Relaxed point defects in CsLaCdS3 (Cmcm)

Each is one defect in a periodic cell, named by the atoms that it adds and removes. Nearby atoms may have rearranged, and its site needn't be the most stable one. Unless it was free, the lattice is the bulk crystal's, which may come from another functional.

One Cd vacancy (Cd9Cs10La10S30), relaxed in r2SCAN+rVV10:
59
Lattice="0 0 11.198 -10.7675 -7.5886 0 0 -15.1772 11.198" pbc="T T T"
S -10.766 -8.4 2.8
Cd -8.633 -6.898 2.8
Cs -2.201 -3.596 2.8
S -4.275 -5.754 4.981
La -2.17 -7.674 5.432
La -6.458 -7.565 5.601
S -8.62 -9.413 6.228
S -4.294 -9.401 6.241
S -2.144 -1.825 6.228
Cd -10.766 -15.745 8.399
Cd -6.533 -15.725 8.399
S -8.665 -14.264 8.399
S -4.314 -14.308 8.399
Cs -6.445 -11.518 8.399
Cs -2.152 -11.51 8.399
Cs -10.766 -11.418 8.399
Cd -8.604 -8.185 8.399
Cd -4.232 -8.136 8.399
S -6.451 -6.719 8.399
S -2.099 -6.675 8.399
Cs -4.319 -3.929 8.399
S -10.766 -16.978 10.574
S -6.47 -16.989 10.557
S -8.62 -9.413 10.57
S -4.294 -9.401 10.557
S -2.144 -1.825 10.57
La -10.766 -22.722 11.203
La -4.306 -15.153 11.198
La -6.458 -7.565 11.198
La -8.594 -15.262 11.366
La -2.17 -7.674 11.366
S -8.609 -20.891 11.806
S -6.49 -13.342 11.817
S -2.156 -13.303 11.806
S -4.275 -5.754 11.817
S -10.766 -13.715 12.944
Cs -6.339 -18.875 13.998
Cs -10.766 -18.711 13.998
S -8.348 -16.224 13.998
S -4.247 -15.986 13.998
Cd -6.429 -14.576 13.998
Cd -2.132 -14.486 13.998
Cs -4.425 -11.286 13.998
Cs -8.563 -11.185 13.998
S -2.416 -8.636 13.998
S -6.517 -8.398 13.998
Cd -4.335 -6.987 13.998
S -10.766 -13.715 15.052
S -8.609 -20.891 16.19
S -6.49 -13.342 16.179
S -2.156 -13.303 16.19
La -8.594 -15.262 16.63
La -10.766 -22.722 16.793
La -4.306 -15.153 16.799
S -10.766 -16.978 17.423
S -6.47 -16.989 17.439
S -10.766 -21.894 19.597
Cs -8.613 -19.099 19.597
Cd -2.161 -15.773 19.597
